Relaxed structures: R-3m PtTe(0001) on P63/mmc Ti2AlC(0001)

4 cells of PtTe(0001) on 7 of Ti2AlC(0001), with [2-1-10] along [5-4-10]; the film is strained by +2.0% and +2.0% in the plane and −2.1% along its normal. The learned potential PET-MAD placed the film on the substrate, for up to three pairs of terminations. DFT then relaxed up to 6 Å on each side of the interface, with the rest of the substrate held and the rest of the film rigid, and the same atoms of each slab alone.

The interface (14 Al, 14 C, 16 Pt, 16 Te and 28 Ti atoms), relaxed in r2SCAN+rVV10:
88
Lattice="-1.526 7.9293 0 -6.104 -5.2862 0 0 0 38.4" pbc="T T F"
Al -6.098 -3.526 7.141
Al -4.572 -0.883 7.141
Al -1.52 -0.883 7.141
Al -6.098 1.76 7.141
Al -3.046 1.76 7.141
Al -4.572 4.403 7.141
Al -1.52 4.403 7.141
Ti -6.103 -1.762 9.374
Ti -3.051 -1.763 9.374
Ti -4.577 0.881 9.374
Ti -1.525 0.881 9.374
Ti -6.103 3.524 9.374
Ti -3.051 3.524 9.374
Ti -1.525 6.167 9.374
C -4.577 -2.644 10.537
C -6.103 -0.001 10.537
C -3.051 -0.001 10.537
C -7.629 2.642 10.537
C -4.577 2.642 10.537
C -1.525 2.642 10.537
C -3.051 5.285 10.537
Ti -6.103 -3.525 11.683
Ti -4.577 -0.882 11.683
Ti -1.525 -0.882 11.683
Ti -6.103 1.762 11.683
Ti -3.051 1.762 11.683
Ti -4.577 4.405 11.683
Ti -1.525 4.405 11.683
Al -6.104 -1.762 13.932
Al -3.052 -1.762 13.932
Al -4.578 0.881 13.932
Al -1.526 0.881 13.932
Al -6.104 3.524 13.932
Al -3.052 3.524 13.932
Al -1.526 6.167 13.932
Ti -6.097 -3.511 16.19
Ti -4.545 -0.895 16.21
Ti -1.542 -0.894 16.205
Ti -6.088 1.758 16.164
Ti -3.032 1.758 16.199
Ti -4.558 4.437 16.21
Ti -1.52 4.397 16.2
C -6.067 -0.013 17.328
C -1.513 2.643 17.342
C -4.568 2.67 17.326
C -1.536 7.909 17.316
C -4.564 -2.635 17.393
C -3.033 -0.01 17.402
C -3.048 5.282 17.407
Ti -4.568 0.913 18.432
Ti -6.125 3.504 18.403
Ti -1.482 6.16 18.414
Ti -6.096 -1.752 18.489
Ti -1.49 0.876 18.477
Ti -3.055 3.505 18.493
Ti -3.044 -1.766 18.599
Te -1.518 2.602 20.732
Te -4.666 -0.201 20.8
Te -5.158 3.96 20.8
Te -2.408 6.751 20.805
Pt -6.076 -4.389 22.106
Pt -3.061 -1.784 22.142
Pt -6.926 -0.474 22.078
Pt -3.786 2.141 22.076
Pt -5.362 -2.205 23.538
Pt -2.261 0.424 23.537
Pt -6.099 1.733 23.487
Pt -3.06 4.358 23.537
Te -4.55 0.004 24.712
Te -5.386 3.942 24.706
Te -2.267 6.538 24.714
Te -1.531 2.615 24.756
Te -6.063 -4.328 27.428
Te -3.011 -1.685 27.428
Te -6.826 -0.363 27.428
Te -3.774 2.28 27.428
Pt -5.3 -2.126 28.633
Pt -2.248 0.517 28.633
Pt -6.063 1.838 28.633
Pt -3.011 4.482 28.633
Pt -4.537 0.075 30.093
Pt -1.486 2.718 30.093
Pt -5.301 4.04 30.093
Pt -2.248 6.683 30.093
Te -6.063 -4.33 31.266
Te -3.011 -1.687 31.266
Te -6.826 -0.365 31.266
Te -3.774 2.278 31.266

The strained slab of R-3m PtTe(0001) alone (16 Pt and 16 Te atoms), relaxed in r2SCAN+rVV10:
32
Lattice="-1.526 7.9293 0 -6.104 -5.2862 0 0 0 24" pbc="T T F"
Te -4.566 -0.009 6.785
Te -1.513 2.634 6.785
Te -5.329 3.956 6.785
Te -2.276 6.599 6.785
Pt -6.093 -4.418 7.97
Pt -3.041 -1.775 7.97
Pt -6.856 -0.453 7.97
Pt -3.804 2.19 7.97
Pt -5.327 -2.206 9.414
Pt -2.275 0.437 9.414
Pt -6.09 1.758 9.414
Pt -3.038 4.401 9.414
Te -4.567 -0.015 10.613
Te -1.515 2.628 10.613
Te -5.33 3.95 10.613
Te -2.278 6.593 10.613
Te -6.096 -4.436 13.351
Te -3.044 -1.793 13.351
Te -6.859 -0.472 13.351
Te -3.807 2.172 13.351
Pt -5.332 -2.234 14.556
Pt -2.28 0.409 14.556
Pt -6.096 1.73 14.556
Pt -3.043 4.373 14.556
Pt -4.57 -0.033 16.016
Pt -1.518 2.61 16.016
Pt -5.333 3.932 16.016
Pt -2.281 6.575 16.016
Te -6.096 -4.438 17.189
Te -3.044 -1.795 17.189
Te -6.859 -0.474 17.189
Te -3.807 2.17 17.189
